Relaxed point defects in ZnMg4O5 (I4/m)

Each is one defect in a periodic cell, named by the atoms that it adds and removes. Nearby atoms may have rearranged, and its site needn't be the most stable one. Unless it was free, the lattice is the bulk crystal's, which may come from another functional.

Br in place of one O atom (BrMg40O49Zn10, charge +1), loosely relaxed in r2SCAN:
100
Lattice="6.6708 6.6708 4.215 -6.6708 0 8.43 10.0062 -3.3354 2.1075" pbc="T T T"
Mg 7.361 -2.009 2.109
Mg 4.71 -0.695 2.106
Br 0.001 0.001 2.104
O 6.691 -0.002 2.113
Mg 2.251 0.78 2.103
O 4.099 1.319 2.108
O 7.33 -2.024 4.211
Mg 2.648 -1.328 4.211
Mg 9.235 -1.092 4.207
O 4.629 -0.68 4.212
O 11.326 -0.654 4.21
Zn 6.625 0.013 4.214
O 2.058 0.697 4.221
O 8.696 0.748 4.202
Mg 4.044 1.347 4.24
Mg 10.699 1.372 4.204
O 5.998 2.034 4.223
Mg 8.016 2.644 4.184
Mg 1.335 2.656 4.208
O 3.337 3.335 4.213
Mg 5.341 4.013 4.22
O 7.366 4.615 4.205
Zn -0.003 0.002 4.47
O 5.367 -2.656 6.311
Mg 7.351 -2.003 6.313
O 2.645 -1.299 6.316
O 9.316 -1.283 6.33
Mg -2.028 -0.695 6.347
Mg 4.67 -0.692 6.323
O 6.67 -0.012 6.318
Mg 2.025 0.685 6.339
O -2.636 1.3 6.314
O 4.026 1.288 6.329
O 10.684 1.299 6.311
Mg -0.684 2.025 6.346
Mg 5.981 1.962 6.33
Mg 12.637 1.987 6.294
O 1.3 2.64 6.316
O 7.985 2.585 6.332
O 14.624 2.637 6.312
Zn 3.317 3.284 6.323
Zn 10.056 3.321 6.319
O 5.354 3.988 6.324
O 12.052 4.014 6.323
Mg 7.446 4.425 6.328
O 9.352 5.357 6.323
Mg 4.424 5.891 6.323
O 0.001 -0.004 6.394
Mg 8.665 0.689 6.35
Mg 5.367 -2.641 8.402
O 0.695 -2.038 8.434
Mg 2.65 -1.306 8.405
O -2.027 -0.681 8.438
O 4.642 -0.69 8.427
Zn 6.669 -0.002 8.432
O -4.611 0.694 8.416
O 2.041 0.692 8.423
O 8.704 0.68 8.444
Mg -2.619 1.345 8.402
Mg 4.025 1.337 8.435
Mg 10.673 1.327 8.427
O -0.672 2.036 8.432
O 5.99 2.026 8.431
O 12.584 2.015 8.426
Mg 1.336 2.656 8.419
O 3.332 3.337 8.423
O 9.991 3.336 8.422
Mg 5.332 4.012 8.429
Mg 11.971 4.029 8.429
O 0.676 4.633 8.426
O 7.358 4.618 8.441
O 4.614 5.977 8.441
Zn 0.005 -0.003 8.46
Mg 8.008 2.628 8.465
Mg 2.623 5.324 8.455
O 2.653 -1.286 10.523
Mg 4.678 -0.676 10.536
O 6.679 -0.002 10.542
Mg 2.003 0.706 10.5
Mg 8.675 0.678 10.546
O 4.021 1.31 10.533
Mg -0.662 2.007 10.538
Mg 5.986 1.998 10.529
O 7.97 2.642 10.542
O 1.307 2.653 10.521
Zn 3.341 3.338 10.533
Zn 10.007 3.336 10.505
O -1.296 4.029 10.541
O 5.368 4.024 10.538
Mg 0.688 4.644 10.512
O 2.639 5.37 10.544
Mg 7.36 4.641 10.559
Zn 6.694 0.05 12.64
O 5.984 2.045 12.635
Mg 7.985 2.649 12.625
O 3.339 3.347 12.646
O 10.009 3.337 12.571
Mg 5.34 4.026 12.642
Mg 2.658 5.338 12.652
Zn 10.012 3.335 14.494

Br in place of one O atom (BrMg40O49Zn10, charge +1), relaxed in HSE06:
100
Lattice="6.6708 6.6708 4.215 -6.6708 0 8.43 10.0062 -3.3354 2.1075" pbc="T T T"
Mg 7.36 -2.01 2.111
Mg 4.707 -0.695 2.105
Br 0.002 -0.002 2.106
O 6.69 -0.001 2.114
Mg 2.259 0.778 2.104
O 4.104 1.323 2.108
O 7.333 -2.02 4.212
Mg 2.65 -1.327 4.209
Mg 9.236 -1.083 4.205
O 4.632 -0.679 4.212
O 11.329 -0.658 4.21
Zn 6.626 0.013 4.215
O 2.049 0.695 4.22
O 8.691 0.755 4.202
Mg 4.038 1.346 4.24
Mg 10.698 1.369 4.203
O 5.995 2.033 4.222
Mg 1.334 2.656 4.206
Mg 8.012 2.652 4.184
O 3.338 3.335 4.214
Mg 5.341 4.014 4.221
O 7.364 4.623 4.208
Zn -0.005 -0.001 4.469
O 5.364 -2.655 6.313
Mg 7.351 -2.006 6.312
O 2.644 -1.303 6.315
O 9.317 -1.289 6.327
Mg -2.03 -0.694 6.345
Mg 4.667 -0.69 6.323
O 6.67 -0.013 6.319
Mg 2.029 0.683 6.339
O -2.635 1.303 6.313
O 4.027 1.293 6.33
O 10.687 1.302 6.312
Mg -0.683 2.028 6.344
Mg 5.983 1.965 6.331
Mg 12.643 1.989 6.294
O 1.303 2.64 6.315
O 7.991 2.58 6.332
O 14.632 2.639 6.314
Zn 3.318 3.286 6.323
Zn 10.055 3.321 6.318
O 5.352 3.991 6.324
O 12.049 4.013 6.323
Mg 7.444 4.417 6.33
O 9.349 5.354 6.322
Mg 4.415 5.892 6.323
O 0.001 -0.003 6.396
Mg 8.669 0.683 6.351
Mg 5.37 -2.643 8.404
O 0.695 -2.034 8.435
Mg 2.651 -1.303 8.404
O -2.024 -0.682 8.436
O 4.644 -0.691 8.427
Zn 6.667 -0.003 8.431
O -4.614 0.694 8.419
O 2.038 0.693 8.422
O 8.699 0.68 8.444
Mg -2.622 1.343 8.401
Mg 4.022 1.334 8.436
Mg 10.667 1.324 8.428
O -0.674 2.035 8.43
O 5.988 2.022 8.431
O 12.577 2.01 8.426
Mg 1.335 2.657 8.418
O 3.332 3.337 8.423
O 9.991 3.336 8.42
Mg 5.335 4.011 8.428
Mg 11.973 4.029 8.43
O 0.678 4.634 8.427
O 7.358 4.623 8.442
O 4.618 5.976 8.438
Zn 0.004 0 8.463
Mg 8.005 2.631 8.465
Mg 2.626 5.325 8.456
O 2.652 -1.289 10.523
Mg 4.676 -0.677 10.537
O 6.678 -0.004 10.541
Mg 2.005 0.703 10.499
Mg 8.675 0.677 10.546
O 4.022 1.31 10.533
Mg -0.658 2.011 10.536
Mg 5.988 1.999 10.529
O 7.972 2.64 10.543
O 1.311 2.653 10.52
Zn 3.344 3.337 10.533
Zn 10.006 3.333 10.502
O -1.299 4.03 10.542
O 5.366 4.025 10.537
Mg 0.687 4.642 10.513
O 2.639 5.366 10.544
Mg 7.359 4.637 10.56
Zn 6.693 0.048 12.642
O 5.983 2.042 12.635
Mg 7.981 2.651 12.626
O 3.34 3.346 12.645
O 10.009 3.337 12.569
Mg 5.343 4.024 12.641
Mg 2.659 5.34 12.652
Zn 10.015 3.338 14.495

Br in place of one O atom (BrMg40O49Zn10, atomic moments summing to 0.6 μB), loosely relaxed in HSE06:
100
Lattice="6.6708 6.6708 4.215 -6.6708 0 8.43 10.0062 -3.3354 2.1075" pbc="T T T"
Mg 7.364 -2.013 2.113
Mg 4.706 -0.697 2.107
Br -0.004 0.004 2.101
O 6.687 -0.001 2.117
Mg 2.264 0.78 2.103
O 4.114 1.317 2.11
O 7.334 -2.028 4.214
Mg 2.647 -1.325 4.21
Mg 9.234 -1.081 4.206
O 4.629 -0.684 4.216
O 11.322 -0.66 4.212
Zn 6.626 0.013 4.218
O 2.066 0.702 4.218
O 8.695 0.761 4.203
Mg 4.042 1.347 4.24
Mg 10.699 1.367 4.205
O 5.991 2.037 4.223
Mg 1.331 2.652 4.207
Mg 8.013 2.65 4.184
O 3.338 3.335 4.215
Mg 5.345 4.018 4.223
O 7.373 4.609 4.213
Zn -0.005 -0.005 4.477
O 5.368 -2.651 6.314
Mg 7.353 -2.008 6.312
O 2.638 -1.294 6.316
O 9.308 -1.275 6.324
Mg -2.03 -0.697 6.345
Mg 4.666 -0.692 6.326
O 6.666 -0.011 6.321
Mg 2.027 0.685 6.339
Mg 8.668 0.682 6.349
O -2.632 1.295 6.313
O 4.031 1.287 6.331
O 10.689 1.297 6.313
Mg -0.686 2.026 6.343
Mg 5.981 1.966 6.332
Mg 12.637 1.987 6.297
O 1.296 2.635 6.316
O 7.988 2.57 6.334
O 14.614 2.631 6.32
Zn 3.318 3.287 6.323
Zn 10.054 3.32 6.317
O 5.36 3.994 6.326
O 12.051 4.018 6.323
Mg 7.448 4.411 6.327
O 9.346 5.362 6.324
Mg 4.412 5.89 6.322
O 0 -0.005 6.408
Mg 5.368 -2.641 8.405
O 0.699 -2.043 8.437
Mg 2.648 -1.303 8.408
O -2.032 -0.688 8.437
O 4.637 -0.694 8.43
Zn 6.665 -0.004 8.432
O -4.6 0.701 8.424
O 2.045 0.698 8.424
O 8.703 0.682 8.445
Mg -2.619 1.343 8.403
Mg 4.025 1.335 8.436
Mg 10.667 1.321 8.428
O -0.678 2.043 8.43
O 5.984 2.027 8.433
O 12.568 2.016 8.429
Mg 1.334 2.656 8.419
O 3.333 3.334 8.424
O 9.993 3.335 8.419
Mg 5.337 4.012 8.427
Mg 11.973 4.03 8.431
O 0.681 4.627 8.427
O 7.367 4.606 8.439
O 4.604 5.967 8.434
Zn 0.002 0.001 8.467
Mg 8.007 2.628 8.463
Mg 2.623 5.324 8.456
O 2.643 -1.272 10.53
Mg 4.673 -0.679 10.539
O 6.677 -0.002 10.541
Mg 2.005 0.707 10.501
Mg 8.675 0.678 10.548
O 4.028 1.307 10.534
Mg -0.657 2.013 10.536
Mg 5.987 1.999 10.53
O 7.965 2.636 10.543
O 1.306 2.652 10.521
Zn 3.346 3.337 10.533
Zn 10.006 3.333 10.496
O -1.294 4.035 10.545
O 5.374 4.027 10.537
Mg 0.688 4.644 10.515
O 2.635 5.371 10.545
Mg 7.362 4.637 10.561
Zn 6.693 0.046 12.644
O 5.979 2.047 12.636
Mg 7.982 2.65 12.629
O 3.344 3.345 12.644
O 10.008 3.339 12.552
Mg 5.344 4.026 12.642
Mg 2.656 5.341 12.653
Zn 10.016 3.339 14.487
